Relaxed surfaces of LaMg6Ga2 (P4/mmm)

Miller indices refer to the conventional cell with roughly a = 4.5 Å, c = 10.2 Å. A slab's termination, or an adsorbate's site, needn't be the most stable one. Unless it was free, the lattice is the bulk crystal's, which may come from another functional.

A (001) slab (4 Ga, 2 La and 12 Mg atoms), relaxed in r2SCAN with the first 8 atoms held:
18
Lattice="4.4475 0 0 0 4.4475 0 0 0 34.0655" pbc="T T F"
Mg 2.224 0 13.589
Mg 0 2.224 13.589
Mg 0 0 15.885
Mg 2.224 2.224 15.885
Mg 2.224 0 18.181
Mg 0 2.224 18.181
Ga 2.224 2.224 19.83
La 0 0 21.065
Mg 2.224 0 7.875
Mg 0 2.224 7.875
Ga 2.224 2.224 9.451
La 0 0 10.673
Ga 2.224 2.224 11.929
Ga 2.224 2.224 22.3
Mg 2.224 0 23.931
Mg 0 2.224 23.931
Mg 0 0 26.166
Mg 2.224 2.224 26.215

A (112) slab (8 Ga, 4 La and 24 Mg atoms), relaxed in r2SCAN:
36
Lattice="6.2897 0 0 0 12.1205 0 0 0 24.9868" pbc="T T F"
Ga 0 6.062 7.955
Mg 3.145 1.128 8.344
Mg 1.574 3.87 8.271
Mg 4.716 3.87 8.271
Mg 0 1.13 8.438
La 3.145 7.118 8.587
Mg 1.59 10.54 8.556
Mg 4.699 10.54 8.556
Ga 0 8.283 8.936
Ga 3.145 4.521 10.493
Mg 1.566 2.284 10.99
Mg 4.724 2.284 10.99
Mg 0 11.651 11.136
Mg 1.564 8.883 11.24
Mg 4.726 8.883 11.24
Mg 3.145 11.66 11.17
La 0 5.579 11.264
Ga 3.145 6.67 11.762
Ga 0 2.883 13.224
Mg 1.581 0.671 13.746
Mg 4.709 0.671 13.746
La 3.145 3.975 13.723
Mg 0 10.014 13.816
Mg 3.145 10.023 13.851
Mg 1.579 7.27 13.997
Mg 4.71 7.27 13.997
Ga 0 5.032 14.494
Ga 3.145 1.271 16.051
La 0 2.435 16.399
Mg 1.554 11.134 16.431
Mg 4.735 11.134 16.431
Mg 3.145 8.424 16.549
Mg 0 8.425 16.643
Mg 1.571 5.683 16.715
Mg 4.719 5.683 16.715
Ga 3.145 3.491 17.032

A (113) slab (20 Ga, 10 La and 60 Mg atoms), relaxed in r2SCAN:
90
Lattice="6.2897 0 0 0 28.0255 0 0 0 27.2663" pbc="T T F"
Mg 0 1.937 7.888
Mg 3.145 1.908 7.911
Mg 1.581 4.544 8.13
Mg 4.709 4.544 8.13
Ga 3.145 6.741 8.218
Ga 0 20.74 8.18
Mg 1.559 18.581 8.296
Mg 4.731 18.581 8.296
La 0 7.612 9.1
La 3.145 21.6 9.068
Ga 3.145 8.653 9.698
Ga 0 22.657 9.66
Mg 1.597 24.93 9.69
Mg 4.692 24.93 9.69
Mg 1.551 10.927 9.758
Mg 4.738 10.927 9.758
Mg 0 13.608 10.037
Mg 3.145 27.613 10.032
Mg 3.145 13.626 10.127
Mg 0 27.648 10.107
Ga 0 4.625 10.417
Mg 1.545 16.346 10.483
Mg 4.745 16.346 10.483
Ga 3.145 18.617 10.487
Mg 1.583 2.354 10.551
Mg 4.707 2.354 10.551
La 3.145 5.515 11.38
La 0 19.52 11.416
Mg 1.558 22.769 12.025
Mg 4.731 22.769 12.025
Ga 0 6.46 12.108
Mg 1.58 8.754 12.065
Mg 4.71 8.754 12.065
Ga 3.145 20.498 12.128
Mg 0 25.529 12.421
Mg 0 11.494 12.526
Mg 3.145 11.516 12.476
Mg 3.145 25.527 12.474
Ga 3.145 2.495 12.82
Mg 1.573 14.234 12.84
Mg 4.717 14.234 12.84
Ga 0 16.514 12.801
Mg 1.565 0.226 12.856
Mg 4.725 0.226 12.856
La 0 3.426 13.633
La 3.145 17.439 13.633
Ga 3.145 4.357 14.446
Mg 1.565 6.626 14.41
Mg 4.725 6.626 14.41
Mg 1.573 20.643 14.426
Mg 4.717 20.643 14.426
Ga 0 18.363 14.466
Mg 0 23.384 14.74
Mg 0 9.349 14.845
Mg 3.145 9.35 14.792
Mg 3.145 23.361 14.79
Ga 3.145 14.379 15.138
Ga 0 0.391 15.158
Mg 1.558 12.108 15.242
Mg 4.731 12.108 15.242
Mg 1.58 26.123 15.201
Mg 4.71 26.123 15.201
La 0 15.357 15.85
La 3.145 1.337 15.886
Mg 1.583 4.497 16.715
Mg 4.707 4.497 16.715
Ga 0 2.227 16.849
Ga 3.145 16.26 16.78
Mg 1.545 18.532 16.784
Mg 4.745 18.532 16.784
Mg 3.145 21.251 17.139
Mg 0 7.229 17.159
Mg 3.145 7.265 17.234
Mg 0 21.269 17.229
Mg 1.551 23.95 17.508
Mg 4.738 23.95 17.508
Mg 1.597 9.947 17.577
Mg 4.692 9.947 17.577
Ga 0 12.22 17.606
Ga 3.145 26.225 17.569
La 3.145 13.277 18.198
La 0 27.265 18.167
Ga 3.145 0.111 19.048
Mg 1.559 16.296 18.97
Mg 4.731 16.296 18.97
Mg 1.581 2.308 19.136
Mg 4.709 2.308 19.136
Ga 0 14.137 19.086
Mg 0 4.915 19.378
Mg 3.145 4.944 19.356

A (111) slab (8 Ga, 4 La and 24 Mg atoms), relaxed in r2SCAN with the first 14 atoms held:
36
Lattice="6.2897 0 0 3.1448 10.8276 0 0 0 27.369" pbc="T T F"
Ga 3.145 9.269 11.547
Mg 1.572 4.871 11.855
Mg 4.717 4.871 11.855
Mg 3.145 2.217 12.693
Mg 6.29 2.217 12.693
Mg 4.717 10.391 13.53
Mg 7.862 10.391 13.53
Ga 6.29 5.992 13.839
La 3.145 7.174 14.197
Ga 6.29 8.356 14.556
Mg 1.572 3.957 14.864
Mg 4.717 3.957 14.864
Mg 3.145 1.303 15.702
Mg 6.29 1.303 15.702
Ga 6.29 7.831 7.913
La 3.145 8.961 8.351
Ga 6.29 10.113 8.624
Mg 4.713 5.76 8.803
Mg 7.866 5.76 8.803
Mg 3.145 3.077 9.486
Mg 6.29 3.126 9.645
Mg 1.559 0.516 10.481
Mg 4.731 0.516 10.481
Ga 3.145 6.891 10.81
La 6.29 8.069 11.305
Mg 4.714 9.506 16.533
Mg 7.866 9.506 16.533
Ga 3.145 5.043 16.92
La 6.29 6.318 17.092
Ga 3.145 7.437 17.625
Mg 1.552 3.018 17.916
Mg 4.737 3.018 17.916
Mg 3.145 0.425 18.714
Mg 6.29 0.453 18.804
Mg 4.755 8.664 19.476
Mg 7.824 8.664 19.476
